Relaxed structures from a DFT study of these cases:
- a 2-atom Pd cluster on TiN(111), with a full layer of NH in the places of the next N
- a single Pd adatom on TiN(111), with a full layer of NH in the places of the next N
- a 3-atom Pd cluster on TiN(111), with a full layer of NH in the places of the next N
- a 4-atom Pd cluster on TiN(111), with a full layer of NH in the places of the next N
- a 5-atom Pd cluster on TiN(111), with a full layer of NH in the places of the next N
- a 6-atom Pd cluster on TiN(111), with a full layer of NH in the places of the next N

They can include metastable forms and reference structures, such as a clean host or a free molecule. Learned potentials proposed many of the starting structures, and made any amorphous part.

A slab (H12N48O12Pd5Ti48, net moment 1.8 μB), relaxed in r2SCAN+rVV10 with the first 48 atoms held:
125
Lattice="10.3475 0 0 -5.1737 8.9612 0 0 0 28.9" pbc="T T F"
O 1.725 0 2
O 6.898 0 2
O -0.862 1.494 2
O 4.311 1.494 2
O 1.725 2.987 2
O 6.898 2.987 2
O -0.862 4.481 2
O 4.311 4.481 2
O -3.449 5.974 2
O 1.725 5.974 2
O -0.862 7.468 2
O 4.311 7.468 2
Ti 3.449 0 2.95
Ti 8.623 0 2.95
Ti 0.862 1.494 2.95
Ti 6.036 1.494 2.95
Ti -1.725 2.987 2.95
Ti 3.449 2.987 2.95
Ti 0.862 4.481 2.95
Ti 6.036 4.481 2.95
Ti -1.725 5.974 2.95
Ti 3.449 5.974 2.95
Ti -4.312 7.468 2.95
Ti 0.862 7.468 2.95
N 0 0 4.17
N 5.174 0 4.17
N 2.587 1.494 4.17
N 7.761 1.494 4.17
N 0 2.987 4.17
N 5.174 2.987 4.17
N -2.587 4.481 4.17
N 2.587 4.481 4.17
N 0 5.974 4.17
N 5.174 5.974 4.17
N -2.587 7.468 4.17
N 2.587 7.468 4.17
Ti 1.725 0 5.389
Ti 6.898 0 5.389
Ti -0.862 1.494 5.389
Ti 4.311 1.494 5.389
Ti 1.725 2.987 5.389
Ti 6.898 2.987 5.389
Ti -0.862 4.481 5.389
Ti 4.311 4.481 5.389
Ti -3.449 5.974 5.389
Ti 1.725 5.974 5.389
Ti -0.862 7.468 5.389
Ti 4.311 7.468 5.389
N 3.451 0.001 6.606
N 8.624 0.002 6.609
N 0.865 1.491 6.607
N 6.037 1.495 6.609
N 3.45 2.986 6.607
N 8.622 2.986 6.604
N 0.862 4.479 6.602
N 6.033 4.482 6.607
N -1.726 5.973 6.602
N 3.449 5.976 6.606
N 0.863 7.47 6.604
N 6.035 7.467 6.607
Ti 0.004 0 7.82
Ti 5.18 0.003 7.819
Ti 2.593 1.49 7.822
Ti 7.762 1.496 7.828
Ti 0.001 2.981 7.809
Ti 5.171 2.991 7.82
Ti 2.587 4.481 7.808
Ti 7.755 4.479 7.809
Ti 0 5.975 7.8
Ti 5.167 5.977 7.822
Ti -2.587 7.468 7.808
Ti 2.586 7.474 7.819
N 1.721 0.005 9.047
N 4.308 1.493 9.05
N 9.483 1.492 9.049
N 1.726 2.986 9.034
N 6.898 2.984 9.049
N -0.862 4.481 9.021
N 4.317 4.48 9.047
N 1.729 5.975 9.03
N 6.897 5.975 9.034
N -0.864 7.472 9.03
N 4.313 7.465 9.05
N 1.723 8.958 9.053
Ti 0.843 1.514 10.298
Ti 6.028 1.482 10.3
Ti -1.721 2.994 10.3
Ti 3.44 3.003 10.3
Ti 0.863 4.487 10.268
Ti 6.063 4.474 10.298
Ti -1.72 5.978 10.268
Ti 3.456 5.953 10.308
Ti -4.293 7.468 10.301
Ti 0.854 7.454 10.284
Ti 3.443 8.948 10.299
Ti -1.746 8.957 10.307
N 10.345 0 11.348
N 2.58 1.502 11.35
N 7.759 1.491 11.348
N 0 2.998 11.325
N 5.175 2.986 11.348
N -2.577 4.486 11.325
N 2.581 4.484 11.331
N -0.001 5.973 11.301
N -2.581 7.465 11.331
N 2.583 7.458 11.348
N -0.007 8.953 11.349
N 5.184 5.973 11.35
H 0.031 0.001 12.364
H 7.784 1.534 12.363
H 2.546 1.555 12.367
H 5.158 3.014 12.364
H 0.028 3.152 12.384
H 2.404 4.494 12.402
H -2.457 4.589 12.384
H -0.035 5.915 12.364
H 5.246 5.969 12.367
H -2.48 7.318 12.402
H 2.526 7.37 12.362
H -0.056 8.858 12.362
Pd 0.005 3.348 14.328
Pd 2.168 4.632 14.293
Pd -2.276 4.683 14.328
Pd 0.027 6.002 14.32
Pd -2.216 7.197 14.291

A slab (H12N48O12Pd5Ti48, net moment 1.6 μB), relaxed in r2SCAN+rVV10 with the first 48 atoms held:
125
Lattice="10.3475 0 0 -5.1737 8.9612 0 0 0 28.9" pbc="T T F"
O 1.725 0 2
O 6.898 0 2
O -0.862 1.494 2
O 4.311 1.494 2
O 1.725 2.987 2
O 6.898 2.987 2
O -0.862 4.481 2
O 4.311 4.481 2
O -3.449 5.974 2
O 1.725 5.974 2
O -0.862 7.468 2
O 4.311 7.468 2
Ti 3.449 0 2.95
Ti 8.623 0 2.95
Ti 0.862 1.494 2.95
Ti 6.036 1.494 2.95
Ti -1.725 2.987 2.95
Ti 3.449 2.987 2.95
Ti 0.862 4.481 2.95
Ti 6.036 4.481 2.95
Ti -1.725 5.974 2.95
Ti 3.449 5.974 2.95
Ti -4.312 7.468 2.95
Ti 0.862 7.468 2.95
N 0 0 4.17
N 5.174 0 4.17
N 2.587 1.494 4.17
N 7.761 1.494 4.17
N 0 2.987 4.17
N 5.174 2.987 4.17
N -2.587 4.481 4.17
N 2.587 4.481 4.17
N 0 5.974 4.17
N 5.174 5.974 4.17
N -2.587 7.468 4.17
N 2.587 7.468 4.17
Ti 1.725 0 5.389
Ti 6.898 0 5.389
Ti -0.862 1.494 5.389
Ti 4.311 1.494 5.389
Ti 1.725 2.987 5.389
Ti 6.898 2.987 5.389
Ti -0.862 4.481 5.389
Ti 4.311 4.481 5.389
Ti -3.449 5.974 5.389
Ti 1.725 5.974 5.389
Ti -0.862 7.468 5.389
Ti 4.311 7.468 5.389
N 8.62 -0.001 6.607
N 0.86 1.494 6.601
N 6.035 1.493 6.604
N 3.449 2.99 6.601
N 8.62 2.987 6.606
N 0.862 4.483 6.607
N 6.037 4.483 6.607
N -1.723 5.972 6.61
N 3.45 5.977 6.61
N -4.311 7.466 6.606
N 0.863 7.465 6.609
N -1.724 8.959 6.601
Ti 2.585 1.494 7.794
Ti 7.753 1.494 7.817
Ti -0.006 2.989 7.81
Ti 5.172 2.991 7.808
Ti 2.591 4.483 7.811
Ti 7.76 4.476 7.822
Ti 0.004 5.972 7.834
Ti 5.179 5.978 7.827
Ti -2.584 7.465 7.814
Ti 2.586 7.468 7.828
Ti -0.002 8.956 7.812
Ti 5.171 8.96 7.805
N -0.863 1.494 9.033
N 4.313 1.496 9.019
N 1.724 2.989 9.022
N 6.904 2.99 9.045
N 4.312 4.482 9.042
N 4.309 7.462 9.049
N -3.451 8.957 9.024
N 1.726 8.959 9.047
N -0.863 4.483 9.052
N 1.72 5.978 9.058
N 6.894 5.974 9.053
N -0.862 7.468 9.05
Ti 3.45 0.01 10.262
Ti 8.646 0.001 10.29
Ti 0.873 1.489 10.267
Ti 6.053 1.498 10.276
Ti -1.697 2.991 10.304
Ti 3.451 2.973 10.266
Ti 0.86 4.478 10.306
Ti 6.022 4.458 10.313
Ti -1.74 5.987 10.297
Ti 3.426 5.956 10.307
Ti 0.848 7.496 10.329
Ti 6.016 7.474 10.309
N 0.007 0.006 11.329
N 5.165 0.023 11.347
N 2.59 1.49 11.292
N 7.772 1.494 11.343
N 0.011 2.98 11.33
N 5.17 2.974 11.332
N 2.583 4.468 11.34
N -2.594 7.479 11.342
N -2.587 4.481 11.35
N -0.008 5.979 11.351
N 5.167 5.968 11.353
N 2.587 7.472 11.352
H 0.065 0.16 12.399
H 5.007 0.256 12.362
H 2.576 1.475 12.351
H 7.811 1.494 12.362
H 5.034 2.817 12.37
H 0.155 2.853 12.38
H 2.649 4.226 12.367
H 7.756 4.448 12.366
H 0 5.956 12.367
H 5.163 5.964 12.37
H 2.612 7.5 12.368
H -2.613 7.6 12.355
Pd 4.895 1.526 14.092
Pd 3.223 3.431 14.19
Pd -0.059 0.418 14.301
Pd 2.438 0.88 14.286
Pd 0.655 2.83 14.295

A slab (H12N48O12Pd5Ti48, net moment 1.7 μB), relaxed in r2SCAN+rVV10 with the first 48 atoms held:
125
Lattice="10.3475 0 0 -5.1737 8.9612 0 0 0 28.9" pbc="T T F"
O 1.725 0 2
O 6.898 0 2
O -0.862 1.494 2
O 4.311 1.494 2
O 1.725 2.987 2
O 6.898 2.987 2
O -0.862 4.481 2
O 4.311 4.481 2
O -3.449 5.974 2
O 1.725 5.974 2
O -0.862 7.468 2
O 4.311 7.468 2
Ti 3.449 0 2.95
Ti 8.623 0 2.95
Ti 0.862 1.494 2.95
Ti 6.036 1.494 2.95
Ti -1.725 2.987 2.95
Ti 3.449 2.987 2.95
Ti 0.862 4.481 2.95
Ti 6.036 4.481 2.95
Ti -1.725 5.974 2.95
Ti 3.449 5.974 2.95
Ti -4.312 7.468 2.95
Ti 0.862 7.468 2.95
N 0 0 4.17
N 5.174 0 4.17
N 2.587 1.494 4.17
N 7.761 1.494 4.17
N 0 2.987 4.17
N 5.174 2.987 4.17
N -2.587 4.481 4.17
N 2.587 4.481 4.17
N 0 5.974 4.17
N 5.174 5.974 4.17
N -2.587 7.468 4.17
N 2.587 7.468 4.17
Ti 1.725 0 5.389
Ti 6.898 0 5.389
Ti -0.862 1.494 5.389
Ti 4.311 1.494 5.389
Ti 1.725 2.987 5.389
Ti 6.898 2.987 5.389
Ti -0.862 4.481 5.389
Ti 4.311 4.481 5.389
Ti -3.449 5.974 5.389
Ti 1.725 5.974 5.389
Ti -0.862 7.468 5.389
Ti 4.311 7.468 5.389
N 3.451 0.002 6.604
N 8.62 0.004 6.609
N 0.86 1.496 6.601
N 6.035 1.494 6.614
N 3.453 2.988 6.61
N 8.618 2.986 6.61
N 0.862 4.482 6.599
N 6.036 4.476 6.613
N -1.726 5.973 6.601
N 3.451 5.975 6.606
N 0.862 7.473 6.606
N 6.035 7.467 6.605
Ti 0.005 0.005 7.816
Ti 5.169 0.003 7.835
Ti 2.58 1.49 7.809
Ti 7.748 1.499 7.846
Ti 0.01 2.99 7.814
Ti 5.182 2.985 7.85
Ti -2.587 4.49 7.822
Ti 2.579 4.491 7.812
Ti -0.003 5.972 7.812
Ti 5.171 5.976 7.821
Ti -2.585 7.468 7.811
Ti 2.589 7.467 7.816
N 1.724 0.003 9.04
N -0.853 1.494 9.03
N 1.726 2.99 9.039
N -0.861 4.48 9.032
N 4.322 4.493 9.047
N 1.726 5.974 9.041
N 6.889 5.967 9.048
N -0.868 7.462 9.033
N 4.313 7.466 9.039
N 6.887 0.011 9.059
N 4.327 1.49 9.055
N 6.88 2.978 9.087
Ti -1.718 2.982 10.245
Ti 3.418 2.991 10.225
Ti -1.717 6.007 10.243
Ti 0.874 7.456 10.241
Ti 3.426 0.015 10.252
Ti 0.85 1.504 10.291
Ti 0.85 4.492 10.281
Ti 6.049 4.486 10.336
Ti 3.456 5.968 10.296
Ti -4.304 7.47 10.272
Ti 3.457 8.943 10.263
Ti 6.034 1.456 10.43
N 0.005 0.003 11.341
N 2.581 1.508 11.336
N 7.837 1.465 11.315
N -0.005 2.994 11.347
N 2.579 4.482 11.337
N -0.009 5.977 11.347
N -2.582 7.474 11.342
N 2.592 7.461 11.334
N 5.121 3.016 11.379
N -2.546 4.488 11.384
N 5.169 5.996 11.358
N -0.037 8.903 11.417
H 7.957 1.538 12.348
H 4.601 2.914 12.265
H -2.077 4.771 12.257
H 2.537 7.541 12.347
H -0.34 8.432 12.297
H 10.328 -0.001 12.357
H 2.612 1.481 12.352
H -0.068 3.002 12.363
H 2.577 4.464 12.353
H 0.036 5.993 12.363
H 5.19 5.981 12.376
H -2.617 7.442 12.358
Pd 6.537 3.675 13.004
Pd 5.812 1.006 13.185
Pd 7.914 1.75 14.575
Pd 5.612 2.708 15.209
Pd 7.737 4.227 15.187

A slab (H12N48O12Pd5Ti48, net moment 1.6 μB), relaxed in r2SCAN+rVV10 with the first 48 atoms held:
125
Lattice="10.3475 0 0 -5.1737 8.9612 0 0 0 28.9" pbc="T T F"
O 1.725 0 2
O 6.898 0 2
O -0.862 1.494 2
O 4.311 1.494 2
O 1.725 2.987 2
O 6.898 2.987 2
O -0.862 4.481 2
O 4.311 4.481 2
O -3.449 5.974 2
O 1.725 5.974 2
O -0.862 7.468 2
O 4.311 7.468 2
Ti 3.449 0 2.95
Ti 8.623 0 2.95
Ti 0.862 1.494 2.95
Ti 6.036 1.494 2.95
Ti -1.725 2.987 2.95
Ti 3.449 2.987 2.95
Ti 0.862 4.481 2.95
Ti 6.036 4.481 2.95
Ti -1.725 5.974 2.95
Ti 3.449 5.974 2.95
Ti -4.312 7.468 2.95
Ti 0.862 7.468 2.95
N 0 0 4.17
N 5.174 0 4.17
N 2.587 1.494 4.17
N 7.761 1.494 4.17
N 0 2.987 4.17
N 5.174 2.987 4.17
N -2.587 4.481 4.17
N 2.587 4.481 4.17
N 0 5.974 4.17
N 5.174 5.974 4.17
N -2.587 7.468 4.17
N 2.587 7.468 4.17
Ti 1.725 0 5.389
Ti 6.898 0 5.389
Ti -0.862 1.494 5.389
Ti 4.311 1.494 5.389
Ti 1.725 2.987 5.389
Ti 6.898 2.987 5.389
Ti -0.862 4.481 5.389
Ti 4.311 4.481 5.389
Ti -3.449 5.974 5.389
Ti 1.725 5.974 5.389
Ti -0.862 7.468 5.389
Ti 4.311 7.468 5.389
N 3.45 -0.001 6.599
N 0.865 1.494 6.601
N 6.036 1.495 6.601
N -1.725 2.989 6.605
N 3.45 2.992 6.61
N 0.866 4.481 6.608
N 6.032 4.483 6.612
N -1.725 5.972 6.605
N 3.45 5.975 6.614
N 0.867 7.466 6.606
N 6.035 7.464 6.61
N 3.45 8.959 6.604
Ti 0 0.008 7.809
Ti 5.173 0.004 7.812
Ti 2.584 1.483 7.813
Ti 7.76 1.492 7.811
Ti 0.001 2.981 7.816
Ti 5.182 2.983 7.821
Ti -2.584 4.483 7.822
Ti 2.598 4.489 7.846
Ti -0.003 5.973 7.815
Ti 5.168 5.968 7.85
Ti -2.574 7.469 7.813
Ti 2.592 7.471 7.835
N 6.897 0.007 9.033
N -0.86 1.493 9.04
N 4.31 1.493 9.032
N 1.719 2.979 9.03
N 6.897 2.999 9.047
N -0.865 4.48 9.039
N 6.903 5.959 9.047
N -0.863 7.467 9.041
N -3.448 8.959 9.039
N 4.313 4.502 9.087
N 1.74 5.979 9.059
N 4.3 7.456 9.056
Ti 6.061 1.472 10.242
Ti 3.441 2.984 10.243
Ti -4.293 7.492 10.226
Ti 0.846 7.464 10.242
Ti 3.465 0.006 10.282
Ti 8.647 0.013 10.253
Ti 0.878 1.499 10.29
Ti 8.621 2.98 10.272
Ti 0.842 4.483 10.263
Ti 6.034 4.467 10.336
Ti -1.733 5.972 10.296
Ti 3.418 5.994 10.431
N 5.181 0.007 11.347
N 2.595 1.495 11.347
N 7.764 1.486 11.342
N -0.001 2.981 11.341
N 2.524 4.43 11.313
N -0.009 5.973 11.335
N -2.582 7.474 11.338
N -5.158 8.96 11.336
N 5.16 2.949 11.383
N -2.567 4.474 11.358
N 5.225 6.004 11.381
N 2.554 7.529 11.418
H 5.165 2.398 12.254
H 2.523 4.291 12.348
H 0.089 5.982 12.347
H 5.405 6.506 12.265
H 2.296 8.023 12.3
H 2.634 1.55 12.363
H 7.75 1.53 12.358
H 0.007 3.003 12.357
H 7.759 4.462 12.376
H -2.594 7.486 12.354
H 0 8.924 12.364
H 5.151 8.95 12.353
Pd 5.076 4.444 13.005
Pd 3.146 6.416 13.189
Pd 2.697 4.208 14.549
Pd 4.924 3.106 15.174
Pd 4.683 5.701 15.226

A slab (H12N48O12Pd5Ti48, net moment 1.5 μB), relaxed in RPBE with the first 48 atoms held:
125
Lattice="10.3475 0 0 -5.1737 8.9612 0 0 0 28.9" pbc="T T F"
O 1.725 0 2
O 6.898 0 2
O -0.862 1.494 2
O 4.311 1.494 2
O 1.725 2.987 2
O 6.898 2.987 2
O -0.862 4.481 2
O 4.311 4.481 2
O -3.449 5.974 2
O 1.725 5.974 2
O -0.862 7.468 2
O 4.311 7.468 2
Ti 3.449 0 2.95
Ti 8.623 0 2.95
Ti 0.862 1.494 2.95
Ti 6.036 1.494 2.95
Ti -1.725 2.987 2.95
Ti 3.449 2.987 2.95
Ti 0.862 4.481 2.95
Ti 6.036 4.481 2.95
Ti -1.725 5.974 2.95
Ti 3.449 5.974 2.95
Ti -4.312 7.468 2.95
Ti 0.862 7.468 2.95
N 0 0 4.17
N 5.174 0 4.17
N 2.587 1.494 4.17
N 7.761 1.494 4.17
N 0 2.987 4.17
N 5.174 2.987 4.17
N -2.587 4.481 4.17
N 2.587 4.481 4.17
N 0 5.974 4.17
N 5.174 5.974 4.17
N -2.587 7.468 4.17
N 2.587 7.468 4.17
Ti 1.725 0 5.389
Ti 6.898 0 5.389
Ti -0.862 1.494 5.389
Ti 4.311 1.494 5.389
Ti 1.725 2.987 5.389
Ti 6.898 2.987 5.389
Ti -0.862 4.481 5.389
Ti 4.311 4.481 5.389
Ti -3.449 5.974 5.389
Ti 1.725 5.974 5.389
Ti -0.862 7.468 5.389
Ti 4.311 7.468 5.389
N 3.449 0.001 6.639
N 8.623 0.001 6.641
N 0.863 1.493 6.64
N 6.036 1.494 6.642
N -1.725 2.987 6.638
N 3.45 2.986 6.64
N 0.863 4.479 6.636
N 6.035 4.48 6.64
N -1.726 5.974 6.636
N 3.45 5.974 6.639
N -4.313 7.468 6.639
N 0.863 7.469 6.636
Ti 2.59 1.492 7.882
Ti 7.763 1.498 7.885
Ti -0.001 2.986 7.876
Ti 5.172 2.986 7.888
Ti -2.587 4.481 7.874
Ti 2.588 4.477 7.875
Ti 0 5.975 7.866
Ti 5.171 5.976 7.881
Ti -2.59 7.466 7.876
Ti 2.583 7.469 7.878
Ti -5.171 8.96 7.886
Ti 0.004 8.959 7.875
N 1.724 0 9.125
N -0.863 1.493 9.126
N 4.311 1.496 9.125
N 1.726 2.986 9.119
N 6.897 2.986 9.126
N -0.864 4.479 9.11
N 4.312 4.479 9.125
N -3.45 5.975 9.119
N 1.726 5.976 9.111
N -0.861 7.47 9.112
N 4.313 7.468 9.124
N 1.724 8.96 9.123
Ti 0.858 4.491 10.349
Ti 3.44 0.005 10.374
Ti 0.851 1.504 10.382
Ti 6.027 1.486 10.386
Ti 3.441 3.002 10.398
Ti 8.62 2.984 10.387
Ti 6.048 4.478 10.379
Ti -1.714 5.974 10.35
Ti 3.457 5.972 10.374
Ti -4.297 7.468 10.394
Ti 0.857 7.46 10.378
Ti 3.448 8.951 10.383
N -0.001 5.971 11.447
N 10.345 0 11.47
N 2.583 1.498 11.47
N 7.758 1.49 11.469
N -0.003 2.993 11.467
N 5.174 2.987 11.471
N -2.58 4.481 11.467
N 2.586 4.485 11.468
N 5.179 5.975 11.469
N -2.583 7.471 11.467
N 2.588 7.461 11.469
N -0.005 8.959 11.469
H 0.002 0.002 12.491
H 2.581 1.488 12.491
H 7.757 1.483 12.489
H 5.178 2.992 12.492
H 0.037 3.086 12.487
H -2.528 4.55 12.49
H 2.473 4.559 12.489
H -0.009 5.949 12.491
H 5.17 5.965 12.49
H -2.477 7.407 12.487
H 2.559 7.399 12.496
H -0.043 8.886 12.493
Pd 0.907 7.17 14.478
Pd -0.737 4.915 14.633
Pd 1.866 4.772 15.194
Pd -1.628 7.352 15.286
Pd 0.206 6.122 16.806

A slab (H12N48O12Pd5Ti48, net moment 0.8 μB), relaxed in PBEsol with the first 48 atoms held:
125
Lattice="10.3475 0 0 -5.1737 8.9612 0 0 0 28.9" pbc="T T F"
O 1.725 0 2
O 6.898 0 2
O -0.862 1.494 2
O 4.311 1.494 2
O 1.725 2.987 2
O 6.898 2.987 2
O -0.862 4.481 2
O 4.311 4.481 2
O -3.449 5.974 2
O 1.725 5.974 2
O -0.862 7.468 2
O 4.311 7.468 2
Ti 3.449 0 2.95
Ti 8.623 0 2.95
Ti 0.862 1.494 2.95
Ti 6.036 1.494 2.95
Ti -1.725 2.987 2.95
Ti 3.449 2.987 2.95
Ti 0.862 4.481 2.95
Ti 6.036 4.481 2.95
Ti -1.725 5.974 2.95
Ti 3.449 5.974 2.95
Ti -4.312 7.468 2.95
Ti 0.862 7.468 2.95
N 0 0 4.17
N 5.174 0 4.17
N 2.587 1.494 4.17
N 7.761 1.494 4.17
N 0 2.987 4.17
N 5.174 2.987 4.17
N -2.587 4.481 4.17
N 2.587 4.481 4.17
N 0 5.974 4.17
N 5.174 5.974 4.17
N -2.587 7.468 4.17
N 2.587 7.468 4.17
Ti 1.725 0 5.389
Ti 6.898 0 5.389
Ti -0.862 1.494 5.389
Ti 4.311 1.494 5.389
Ti 1.725 2.987 5.389
Ti 6.898 2.987 5.389
Ti -0.862 4.481 5.389
Ti 4.311 4.481 5.389
Ti -3.449 5.974 5.389
Ti 1.725 5.974 5.389
Ti -0.862 7.468 5.389
Ti 4.311 7.468 5.389
N 3.451 0 6.592
N 8.624 0.002 6.593
N 0.864 1.492 6.592
N 6.037 1.495 6.593
N 3.449 2.986 6.593
N 8.622 2.986 6.59
N 0.862 4.479 6.588
N 6.033 4.481 6.592
N -1.726 5.973 6.588
N 3.449 5.976 6.592
N 0.863 7.47 6.59
N 6.035 7.467 6.593
Ti 0.004 0 7.796
Ti 5.179 0.003 7.795
Ti 2.592 1.49 7.798
Ti 7.762 1.496 7.803
Ti 0.001 2.982 7.787
Ti 5.172 2.99 7.796
Ti 2.587 4.481 7.786
Ti 7.756 4.479 7.787
Ti 0 5.975 7.778
Ti 5.168 5.977 7.798
Ti -2.587 7.468 7.786
Ti 2.587 7.473 7.795
N 1.721 0.006 9.014
N 4.307 1.493 9.016
N 9.482 1.492 9.015
N 1.725 2.987 9.001
N 6.899 2.984 9.015
N -0.862 4.482 8.99
N 4.318 4.48 9.014
N -3.449 5.975 9.002
N 1.729 5.974 8.997
N -0.865 7.472 8.997
N 4.314 7.464 9.017
N 1.722 8.957 9.019
Ti 0.862 4.488 10.228
Ti -1.718 5.978 10.228
Ti 0.853 7.451 10.235
Ti 0.841 1.517 10.252
Ti 6.027 1.48 10.254
Ti -1.72 2.994 10.252
Ti 3.439 3.006 10.254
Ti 6.067 4.474 10.252
Ti 3.456 5.951 10.263
Ti -4.29 7.468 10.255
Ti 3.442 8.947 10.254
Ti -1.748 8.956 10.263
N 10.343 0 11.301
N 2.58 1.504 11.303
N 7.758 1.488 11.301
N -0.001 2.997 11.284
N 5.176 2.984 11.301
N -2.578 4.485 11.284
N 2.585 4.485 11.292
N 0.001 5.977 11.26
N 5.186 5.973 11.304
N -2.582 7.468 11.292
N 2.584 7.458 11.302
N -0.007 8.954 11.302
H 0.028 0.003 12.325
H 7.792 1.547 12.324
H 2.538 1.571 12.328
H 5.161 3.012 12.325
H -0.034 5.915 12.348
H 5.264 5.971 12.328
H 2.509 7.352 12.322
H -0.063 8.834 12.322
H 0.02 3.168 12.362
H 2.384 4.494 12.38
H -2.438 4.59 12.362
H -2.469 7.301 12.379
Pd 2.161 4.623 14.233
Pd 0.023 5.994 14.245
Pd -2.222 7.183 14.231
Pd -0.019 3.366 14.266
Pd -2.246 4.666 14.265

A slab (H12N48O12Pd5Ti48, net moment 1.6 μB), relaxed in RPBE with the first 48 atoms held:
125
Lattice="10.3475 0 0 -5.1737 8.9612 0 0 0 28.9" pbc="T T F"
O 1.725 0 2
O 6.898 0 2
O -0.862 1.494 2
O 4.311 1.494 2
O 1.725 2.987 2
O 6.898 2.987 2
O -0.862 4.481 2
O 4.311 4.481 2
O -3.449 5.974 2
O 1.725 5.974 2
O -0.862 7.468 2
O 4.311 7.468 2
Ti 3.449 0 2.95
Ti 8.623 0 2.95
Ti 0.862 1.494 2.95
Ti 6.036 1.494 2.95
Ti -1.725 2.987 2.95
Ti 3.449 2.987 2.95
Ti 0.862 4.481 2.95
Ti 6.036 4.481 2.95
Ti -1.725 5.974 2.95
Ti 3.449 5.974 2.95
Ti -4.312 7.468 2.95
Ti 0.862 7.468 2.95
N 0 0 4.17
N 5.174 0 4.17
N 2.587 1.494 4.17
N 7.761 1.494 4.17
N 0 2.987 4.17
N 5.174 2.987 4.17
N -2.587 4.481 4.17
N 2.587 4.481 4.17
N 0 5.974 4.17
N 5.174 5.974 4.17
N -2.587 7.468 4.17
N 2.587 7.468 4.17
Ti 1.725 0 5.389
Ti 6.898 0 5.389
Ti -0.862 1.494 5.389
Ti 4.311 1.494 5.389
Ti 1.725 2.987 5.389
Ti 6.898 2.987 5.389
Ti -0.862 4.481 5.389
Ti 4.311 4.481 5.389
Ti -3.449 5.974 5.389
Ti 1.725 5.974 5.389
Ti -0.862 7.468 5.389
Ti 4.311 7.468 5.389
N 3.452 0.002 6.637
N 8.621 0.003 6.641
N 0.86 1.496 6.634
N 6.035 1.494 6.647
N 3.453 2.989 6.643
N 8.617 2.986 6.644
N 0.861 4.482 6.632
N 6.037 4.476 6.646
N -1.726 5.973 6.635
N 3.452 5.975 6.639
N -4.311 7.467 6.639
N 0.862 7.472 6.639
Ti 0.004 0.005 7.874
Ti 5.169 0.002 7.891
Ti 2.582 1.49 7.863
Ti 7.75 1.496 7.902
Ti 0.006 2.99 7.87
Ti 5.182 2.986 7.906
Ti -2.586 4.492 7.882
Ti 2.577 4.491 7.866
Ti -0.005 5.972 7.872
Ti 5.173 5.973 7.881
Ti -2.582 7.469 7.87
Ti 2.59 7.466 7.872
N 1.726 0.002 9.113
N 6.889 0.011 9.135
N -0.857 1.494 9.108
N 4.325 1.49 9.128
N 1.727 2.99 9.109
N -0.862 4.481 9.11
N 4.323 4.49 9.122
N 1.725 5.976 9.114
N 6.89 5.963 9.128
N -0.866 7.463 9.112
N 4.313 7.467 9.112
N 6.881 2.979 9.158
Ti 3.425 0.015 10.347
Ti -1.718 2.981 10.342
Ti 3.42 2.991 10.32
Ti -1.715 6.005 10.347
Ti 0.875 7.458 10.336
Ti 0.851 1.502 10.377
Ti 0.851 4.494 10.37
Ti 3.456 5.967 10.381
Ti -4.301 7.467 10.358
Ti 3.458 8.945 10.366
Ti 6.029 1.452 10.519
Ti 6.056 4.475 10.461
N 7.824 1.471 11.448
N 0.008 0.001 11.459
N 2.576 1.508 11.452
N -0.001 2.994 11.461
N 5.129 3.008 11.492
N -2.559 4.475 11.519
N 2.578 4.483 11.454
N -0.006 5.978 11.47
N 5.168 5.997 11.477
N -2.581 7.478 11.463
N 2.596 7.458 11.454
N -0.022 8.928 11.559
H 4.691 2.849 12.425
H -2.116 4.677 12.432
H -0.321 8.447 12.434
H 2.611 1.491 12.474
H 7.868 1.546 12.479
H -0.026 2.996 12.482
H 2.593 4.46 12.474
H 0.039 5.984 12.49
H 5.168 6.013 12.501
H -2.624 7.447 12.483
H 2.548 7.509 12.474
H 5.174 8.956 12.479
Pd 6.446 3.793 13.342
Pd 5.772 1.055 13.469
Pd 7.61 1.97 15.213
Pd 5.14 2.83 15.435
Pd 7.188 4.499 15.772
